Relaxed surfaces of WSi (P4/mmm)

Miller indices refer to the conventional cell with roughly a = 3.2 Å, c = 11.1 Å. A slab's termination, or an adsorbate's site, needn't be the most stable one. Unless it was free, the lattice is the bulk crystal's, which may come from another functional.

A (001) slab (4 Si and 4 W atoms), relaxed in RPBE with the first 4 atoms held:
8
Lattice="3.2244 0 0 0 3.2244 0 0 0 24.496" pbc="T T F"
Si 1.612 1.612 6.209
W 0 0 7.48
Si 1.612 1.612 8.784
Si 0 0 10.135
W 1.612 1.612 11.39
W 0 0 13.051
W 1.612 1.612 14.615
Si 0 0 15.797

A (001) slab (4 Si and 4 W atoms), relaxed in RPBE with the first 4 atoms held:
8
Lattice="3.2244 0 0 0 3.2244 0 0 0 24.496" pbc="T T F"
Si 0 0 6.239
W 1.612 1.612 7.413
W 0 0 8.99
W 1.612 1.612 10.612
Si 0 0 11.879
Si 1.612 1.612 13.221
W 0 0 14.523
Si 1.612 1.612 15.795

A (001) slab with C added as an adsorbate (1 C, 16 Si and 16 W atoms), relaxed in RPBE with the first 16 atoms held:
33
Lattice="6.4489 0 0 0 6.4489 0 0 0 24.496" pbc="T T F"
Si 0 0 6.239
Si 3.224 0 6.239
Si 0 3.224 6.239
Si 3.224 3.224 6.239
W 1.612 1.612 7.413
W 4.837 1.612 7.413
W 1.612 4.837 7.413
W 4.837 4.837 7.413
W 0 0 8.99
W 3.224 0 8.99
W 0 3.224 8.99
W 3.224 3.224 8.99
W 1.612 1.612 10.612
W 4.837 1.612 10.612
W 1.612 4.837 10.612
W 4.837 4.837 10.612
Si 0.003 0 11.872
Si 3.221 0 11.872
Si 0 3.224 11.87
Si 3.225 3.224 11.87
Si 1.612 1.584 13.226
Si 4.837 1.615 13.233
Si 4.837 4.834 13.233
Si 1.612 4.864 13.226
W 0.014 3.224 14.515
W 3.21 3.224 14.515
W 0.006 0 14.582
W 3.218 0 14.582
Si 4.837 1.583 15.825
Si 4.837 4.866 15.825
Si 1.612 1.431 15.961
Si 1.612 5.018 15.961
C 1.612 3.224 16.072

A (001) slab with C added as an adsorbate (1 C, 16 Si and 16 W atoms), relaxed in RPBE with the first 16 atoms held:
33
Lattice="6.4489 0 0 0 6.4489 0 0 0 24.496" pbc="T T F"
Si 1.612 1.612 6.209
Si 4.837 1.612 6.209
Si 1.612 4.837 6.209
Si 4.837 4.837 6.209
W 0 0 7.48
W 3.224 0 7.48
W 0 3.224 7.48
W 3.224 3.224 7.48
Si 1.612 1.612 8.784
Si 4.837 1.612 8.784
Si 1.612 4.837 8.784
Si 4.837 4.837 8.784
Si 0 0 10.135
Si 3.224 0 10.135
Si 0 3.224 10.135
Si 3.224 3.224 10.135
W 1.609 1.612 11.393
W 4.84 1.612 11.393
W 1.613 4.837 11.396
W 4.835 4.837 11.396
W 0 0.002 13.027
W 0 3.222 13.027
W 3.224 3.225 13.015
W 3.224 6.448 13.015
W 1.585 1.612 14.618
W 4.864 1.612 14.618
W 1.61 4.837 14.618
W 4.838 4.837 14.618
Si 3.224 3.248 15.761
Si 3.224 6.425 15.761
Si 0 3.38 15.891
Si 0 6.293 15.891
C 0 1.612 16.199

A (001) slab with O added as an adsorbate (1 O, 16 Si and 16 W atoms), relaxed in RPBE with the first 16 atoms held:
33
Lattice="6.4489 0 0 0 6.4489 0 0 0 24.496" pbc="T T F"
Si 0 0 6.239
Si 3.224 0 6.239
Si 0 3.224 6.239
Si 3.224 3.224 6.239
W 1.612 1.612 7.413
W 4.837 1.612 7.413
W 1.612 4.837 7.413
W 4.837 4.837 7.413
W 0 0 8.99
W 3.224 0 8.99
W 0 3.224 8.99
W 3.224 3.224 8.99
W 1.612 1.612 10.612
W 4.837 1.612 10.612
W 1.612 4.837 10.612
W 4.837 4.837 10.612
Si 3.224 0.009 11.864
Si 0 3.232 11.864
Si 3.224 3.215 11.865
Si 0 6.442 11.864
Si 1.617 1.612 13.216
Si 4.832 1.612 13.216
Si 1.686 4.837 13.244
Si 4.763 4.837 13.244
W 0 3.261 14.432
W 0 6.412 14.431
W 3.224 0.079 14.657
W 3.224 3.147 14.653
Si 1.628 4.837 15.828
Si 4.821 4.837 15.828
Si 1.313 1.612 15.884
Si 5.136 1.612 15.884
O 0 1.608 17.083

A (001) slab with O added as an adsorbate (1 O, 16 Si and 16 W atoms), relaxed in RPBE with the first 16 atoms held:
33
Lattice="6.4489 0 0 0 6.4489 0 0 0 24.496" pbc="T T F"
Si 0 0 6.239
Si 3.224 0 6.239
Si 0 3.224 6.239
Si 3.224 3.224 6.239
W 1.612 1.612 7.413
W 4.837 1.612 7.413
W 1.612 4.837 7.413
W 4.837 4.837 7.413
W 0 0 8.99
W 3.224 0 8.99
W 0 3.224 8.99
W 3.224 3.224 8.99
W 1.612 1.612 10.612
W 4.837 1.612 10.612
W 1.612 4.837 10.612
W 4.837 4.837 10.612
Si 0 0.011 11.862
Si 0 3.219 11.874
Si 3.224 3.225 11.885
Si 3.224 6.442 11.858
Si 1.653 1.621 13.234
Si 4.796 1.621 13.234
Si 1.616 4.828 13.223
Si 4.833 4.828 13.223
W 0 0.028 14.429
W 3.224 3.232 14.492
W 0 3.217 14.566
W 3.224 6.359 14.735
Si 1.628 1.621 15.83
Si 4.82 1.621 15.83
Si 1.378 4.91 15.875
Si 5.07 4.91 15.875
O 0 5.651 16.781

A (001) slab with O added as an adsorbate (1 O, 16 Si and 16 W atoms), relaxed in RPBE with the first 16 atoms held:
33
Lattice="6.4489 0 0 0 6.4489 0 0 0 24.496" pbc="T T F"
Si 0 0 6.239
Si 3.224 0 6.239
Si 0 3.224 6.239
Si 3.224 3.224 6.239
W 1.612 1.612 7.413
W 4.837 1.612 7.413
W 1.612 4.837 7.413
W 4.837 4.837 7.413
W 0 0 8.99
W 3.224 0 8.99
W 0 3.224 8.99
W 3.224 3.224 8.99
W 1.612 1.612 10.612
W 4.837 1.612 10.612
W 1.612 4.837 10.612
W 4.837 4.837 10.612
Si 3.226 3.226 11.873
Si 6.447 3.226 11.873
Si 3.226 6.447 11.873
Si 6.447 6.448 11.873
Si 1.613 1.612 13.22
Si 4.837 1.612 13.205
Si 1.613 4.837 13.205
Si 4.837 4.837 13.257
W 0.009 0.009 14.525
W 3.216 0.009 14.526
W 0.01 3.216 14.525
W 3.216 3.216 14.526
Si 4.837 1.613 15.722
Si 1.614 4.837 15.722
Si 1.614 1.612 15.946
Si 4.837 4.837 15.889
O 1.607 1.616 17.511
